Relaxed surfaces of TlLu7Ge4O20 (P-1)

Miller indices refer to the conventional cell with roughly a = 14.5 Å, b = 6.8 Å, c = 10.5 Å, alpha = 89.7°, beta = 121.1°, gamma = 90.1°. A slab's termination, or an adsorbate's site, needn't be the most stable one. Unless it was free, the lattice is the bulk crystal's, which may come from another functional.

A (10-1) slab (16 Ge, 28 Lu, 80 O and 4 Tl atoms), relaxed in r2SCAN:
128
Lattice="6.7814 0 0 -0.0686 12.7388 0 0 0 35.4348" pbc="T T F"
O 5.139 3.379 7.761
O 6.156 6.142 7.758
O 4.903 9.669 7.834
O 3.944 12.512 7.796
Tl 5.299 1.347 8.261
Lu 4.865 7.666 8.444
Ge 5.921 4.676 8.646
Ge 4.236 11.013 8.69
O 0.567 0.782 8.754
O 2.865 7.17 8.779
O 0.591 4.143 9.488
O 2.744 10.537 9.512
Lu 2.566 5.206 9.646
Lu 0.768 11.572 9.643
O 4.77 5.26 9.896
O 5.375 11.507 9.951
O 0.511 9.368 10.228
O 2.833 3.044 10.261
Lu 0.838 2.11 10.478
Lu 2.499 8.478 10.486
O 4.725 8.223 10.585
O 5.432 1.848 10.651
Ge 4.022 2.57 11.442
O 2.627 6.328 11.387
Ge 6.113 8.941 11.437
O 0.687 12.697 11.377
Lu 5.023 5.984 11.995
Lu 5.078 12.386 11.967
O 3.489 1.128 12.267
O 6.644 7.496 12.262
O 4.397 3.887 12.509
O 5.721 10.24 12.507
O 1.027 2.388 12.703
O 2.315 8.751 12.712
O 0.123 5.118 13.002
O 3.226 11.488 12.972
Lu 1.663 0.279 13.278
Lu 1.714 6.649 13.292
Ge 0.635 3.658 13.826
Ge 2.722 10.044 13.806
O 6.071 12.612 13.84
O 4.003 6.265 13.856
Lu 4.182 4.12 14.687
Lu 5.92 10.465 14.667
O 1.352 10.701 14.728
O 1.974 4.287 14.81
O 6.189 3.212 14.977
O 3.912 9.552 14.976
O 3.943 2.008 15.328
O 1.325 1.072 15.365
O 6.188 8.368 15.378
O 1.986 7.274 15.473
Lu 5.934 1.08 15.606
Lu 4.171 7.436 15.656
Ge 2.679 1.47 16.39
O 6.11 11.691 16.44
O 4.004 5.296 16.495
Ge 0.637 7.809 16.468
Tl 1.577 11.184 17.03
Lu 1.759 4.804 17.069
O 3.136 12.674 17.065
O 0.145 6.329 17.248
O 2.311 2.695 17.57
O 1.114 9.042 17.606
O 5.687 1.298 17.828
O 4.489 7.646 17.865
O 6.656 4.012 18.186
Lu 5.042 5.537 18.366
O 3.597 10.405 18.37
Tl 5.155 11.896 18.405
O 2.797 5.045 18.94
Ge 6.163 2.532 18.967
Ge 4.121 8.87 19.045
O 0.623 11.388 18.994
Lu 2.63 2.905 19.779
Lu 0.866 9.261 19.829
O 4.815 3.067 19.962
O 0.613 1.972 20.057
O 2.858 8.332 20.107
O 5.475 9.269 20.07
O 2.889 0.789 20.458
O 0.612 7.129 20.458
O 4.827 6.054 20.625
Lu 2.618 6.221 20.748
O 5.38 12.379 20.706
Lu 0.812 12.615 20.767
Ge 4.079 0.297 21.629
O 2.797 4.076 21.579
Ge 6.166 6.682 21.609
O 0.661 10.468 21.595
Lu 5.087 3.691 22.143
Lu 5.137 10.061 22.156
O 6.678 5.223 22.433
O 3.506 11.592 22.463
O 4.486 1.589 22.723
O 5.774 7.952 22.732
O 1.08 0.101 22.928
O 2.403 6.454 22.926
O 0.157 2.845 23.173
O 3.312 9.213 23.168
Lu 1.778 4.356 23.44
Lu 1.654 10.694 23.468
Ge 0.688 1.4 23.998
O 4.173 4.013 24.048
Ge 2.778 7.771 23.993
O 6.045 10.383 24.058
O 2.076 2.117 24.85
O 1.369 8.493 24.783
Lu 4.301 1.863 24.948
Lu 5.963 8.231 24.957
O 6.29 0.973 25.207
O 3.967 7.297 25.174
O 2.03 5.081 25.539
O 1.357 11.573 25.483
Lu 4.235 5.135 25.788
Lu 5.964 11.508 25.791
O 6.21 6.198 25.946
O 3.988 12.542 25.922
O 3.936 3.17 26.656
O 6.234 9.559 26.681
Ge 2.496 12.067 26.745
Ge 0.879 5.664 26.788
Lu 1.935 2.674 26.991
Tl 1.502 8.993 27.174
O 1.897 0.672 27.6
O 2.788 10.568 27.639
O 0.645 4.199 27.677
O 1.662 6.962 27.674

A (110) slab (16 Ge, 28 Lu, 80 O and 4 Tl atoms), relaxed in r2SCAN:
128
Lattice="10.4894 0 0 2.856 14.1132 0 0 0 26.4396" pbc="T T F"
O 7.04 2.809 7.688
O 3.202 9.996 7.668
O 4.272 4.981 7.963
O 8.963 10.029 7.975
O 2.237 2.76 8.11
O 11.131 12.075 8.056
O 7.421 5.792 8.162
O 3.705 13.005 8.159
O 10.924 7.25 8.332
O 4.273 0.167 8.382
Ge 7.803 4.136 8.444
Ge 4.004 11.299 8.421
Lu 2.183 0.764 8.692
Lu 5.462 6.513 8.733
Tl 8.889 7.995 8.661
Ge 3.293 3.892 8.873
O 9.504 4.061 8.889
Ge 10.066 11.01 8.89
O 5.697 11.203 8.851
Lu 12.204 13.639 8.887
Lu 5.879 1.494 9.003
Lu 2.082 8.597 8.973
O 6.873 8.147 9.45
O 4.041 7.859 9.688
O 7.871 0.798 9.772
O 0.268 1.034 9.818
Lu 10.81 5.664 9.846
O 4.342 2.804 9.874
O 11.033 9.861 9.882
Lu 7.088 12.752 9.883
O 2.377 4.927 10.008
O 9.156 12.035 10.025
O 7.242 3.556 10.237
O 3.453 10.66 10.201
Lu 5.512 9.497 10.306
Lu 9.314 2.446 10.444
O 2.722 0.095 10.699
O 5.338 5.657 10.687
O 9.424 7.14 10.765
O 1.616 7.446 10.888
O 12.164 12.793 10.852
O 5.432 0.388 10.959
Lu 3.332 6.362 11.427
O 6.623 11.116 11.374
O 10.387 4.125 11.467
Ge 6.288 4.412 11.45
Ge 2.587 11.452 11.526
Lu 10.048 13.455 11.472
Lu 4.006 1.749 11.778
Lu 10.732 8.785 11.798
Lu 0.997 0.253 11.964
Tl 7.677 7.306 12.004
O 5.734 8.389 12.207
O 9.563 1.358 12.31
O 1.915 2.241 12.33
O 8.663 9.305 12.312
O 5.318 3.404 12.458
O 12.062 10.434 12.47
O 7.334 5.254 12.581
Ge 7.793 10.786 12.611
O 3.701 12.241 12.609
Ge 1.101 3.748 12.664
O 2.267 5.018 12.923
O 8.94 12.073 12.879
O 3.729 7.023 13.517
O 10.401 14.081 13.561
Ge 8.692 1.256 13.829
Ge 4.896 8.293 13.776
O 5.152 13.913 13.831
O 9.151 6.787 13.859
O 4.423 1.607 13.97
O 11.167 8.637 13.982
O 7.822 2.736 14.128
O 4.081 9.8 14.11
O 6.922 10.683 14.13
O 10.752 3.653 14.232
Tl 8.809 4.735 14.436
Lu 4.999 11.788 14.476
Lu 5.753 3.257 14.642
Lu 12.48 10.292 14.662
Ge 3.409 0.589 14.913
Lu 2.664 5.679 15.013
Ge 10.198 7.629 14.989
O 6.099 7.916 14.973
Lu 9.294 12.7 14.967
O 9.863 0.925 15.066
O 11.054 11.653 15.48
O 4.38 4.595 15.552
O 7.177 13.361 15.587
O 7.062 4.902 15.674
O 3.274 11.946 15.741
O 11.147 6.384 15.752
Lu 7.172 9.595 15.995
Lu 10.974 2.544 16.134
O 2.543 1.381 16.239
O 9.243 8.485 16.203
O 7.329 0.006 16.415
O 3.62 7.114 16.432
O 5.452 2.18 16.557
Lu 5.676 6.377 16.593
O 12.144 9.237 16.566
O 5.728 11.007 16.621
Lu 12.254 13.402 16.557
O 8.615 11.243 16.667
O 1.956 4.183 16.752
O 9.613 3.894 16.99
Lu 10.607 10.547 17.437
Ge 6.42 1.032 17.55
Lu 3.914 3.444 17.467
O 0.299 0.838 17.588
O 6.982 7.98 17.55
Ge 2.704 8.149 17.566
Lu 7.137 12.515 17.553
Lu 11.023 5.528 17.707
Lu 3.813 11.277 17.748
Tl 7.596 4.046 17.778
Ge 1.992 0.742 18.018
Ge 8.682 7.905 17.996
O 5.562 4.791 18.108
O 12.212 11.874 18.057
O 9.064 6.25 18.278
O 3.759 9.281 18.329
O 5.147 13.149 18.281
O 8.21 14.079 18.384
O 7.522 2.012 18.465
O 1.724 7.061 18.477
O 2.795 2.045 18.772
O 9.446 9.233 18.752

A (1-10) slab (16 Ge, 28 Lu, 80 O and 4 Tl atoms), relaxed in r2SCAN:
128
Lattice="10.4894 0 0 2.9697 14.1556 0 0 0 26.5746" pbc="T T F"
O 7.959 11.768 7.685
O 1.274 4.755 7.78
O 3.877 2.676 8.143
O 10.595 9.747 8.104
O 0.758 1.753 8.229
O 5.957 4.912 8.175
O 7.462 8.806 8.222
O 12.696 11.966 8.208
O 7.803 0.456 8.388
O 4.023 7.51 8.435
Ge 10.947 3.457 8.529
Ge 7.153 10.502 8.538
Lu 6.12 6.92 8.743
Lu 12.884 13.975 8.735
Tl 9.128 13.282 8.826
Lu 2.756 1.113 8.925
O 9.245 3.568 8.936
Lu 9.472 8.202 8.938
O 5.44 10.619 8.9
Ge 4.903 3.795 8.964
Lu 2.406 6.19 9.045
Ge 11.617 10.845 8.964
O 7.145 13.839 9.687
O 8.044 6.663 9.847
O 10.923 6.877 9.799
O 4.29 13.728 9.811
Lu 4.076 9.047 9.941
Lu 7.867 2.002 9.98
O 3.871 4.876 9.968
O 10.585 11.923 9.968
O 5.838 2.805 10.106
O 12.514 9.796 10.095
O 0.988 4.026 10.317
O 7.63 11.019 10.302
Lu 5.656 12.257 10.45
Lu 9.458 5.231 10.472
O 9.368 0.508 10.702
O 5.588 7.588 10.74
O 2.744 1.884 10.927
O 9.53 9.015 10.911
O 2.873 7.306 11.008
O 6.731 0.377 11.07
Tl 4.885 1.299 11.529
O 8.36 3.575 11.51
Lu 11.621 8.36 11.539
O 4.547 10.626 11.481
Ge 1.89 3.264 11.631
Ge 8.607 10.339 11.602
Lu 4.274 5.928 11.846
Lu 10.956 13.011 11.821
Lu 0.569 0.348 12.013
Lu 7.313 7.433 12.015
O 9.267 6.319 12.349
O 13.054 12.537 12.338
O 5.417 13.319 12.331
O 6.377 5.471 12.354
O 2.916 4.294 12.542
O 9.592 11.405 12.524
O 0.791 2.459 12.719
Ge 7.199 3.984 12.744
O 7.543 9.529 12.724
Ge 3.372 11.032 12.699
O 6.014 2.73 13.035
O 2.194 9.765 12.963
O 4.533 0.539 13.54
O 11.322 7.661 13.612
Ge 6.317 13.441 13.831
O 9.755 0.811 13.856
Ge 10.144 6.393 13.876
O 5.972 7.897 13.851
O 10.599 13.131 14.033
O 3.924 6.021 14.051
O 8.099 4.107 14.243
O 10.951 4.889 14.237
O 4.249 11.107 14.225
O 7.139 11.955 14.221
Lu 9.977 2.922 14.562
Lu 6.203 9.992 14.56
Lu 9.242 11.497 14.729
Lu 2.56 4.414 14.754
Ge 8.656 0.006 14.943
Tl 5.661 1.971 15.045
Ge 4.909 7.086 14.972
Lu 12.384 9.065 15.035
O 8.968 6.8 15.093
O 5.156 13.851 15.065
O 3.815 2.893 15.504
O 7.802 1.386 15.647
O 10.643 10.119 15.567
O 3.986 8.41 15.664
O 7.928 9.837 15.835
O 1.178 2.762 15.872
Lu 7.86 5.169 16.125
Lu 4.058 12.195 16.103
O 5.886 6.406 16.272
O 12.527 13.399 16.258
O 4.708 0.465 16.469
O 11.491 7.63 16.48
Lu 2.679 1.267 16.595
O 2.93 5.502 16.607
Lu 9.44 8.378 16.634
O 9.645 12.55 16.607
O 5.471 10.762 16.727
O 9.226 3.697 16.764
O 2.593 10.548 16.776
O 6.371 3.586 16.887
Lu 11.11 11.236 17.529
Lu 7.79 2.157 17.65
Ge 1.899 6.581 17.611
Lu 4.044 9.223 17.637
Ge 8.613 13.63 17.61
O 4.27 13.858 17.638
Tl 4.388 4.143 17.749
O 8.076 6.807 17.674
Lu 11.121 3.451 17.84
Lu 7.396 10.505 17.832
Ge 6.363 6.923 18.036
Ge 13.059 13.968 18.046
O 9.493 9.915 18.139
O 2.744 2.814 18.187
O 9.788 1.517 18.346
O 6.669 0.594 18.432
O 11.31 5.459 18.367
O 6.053 8.62 18.353
O 7.559 12.513 18.399
O 2.921 7.678 18.47
O 12.242 12.67 18.794
O 5.557 5.658 18.89
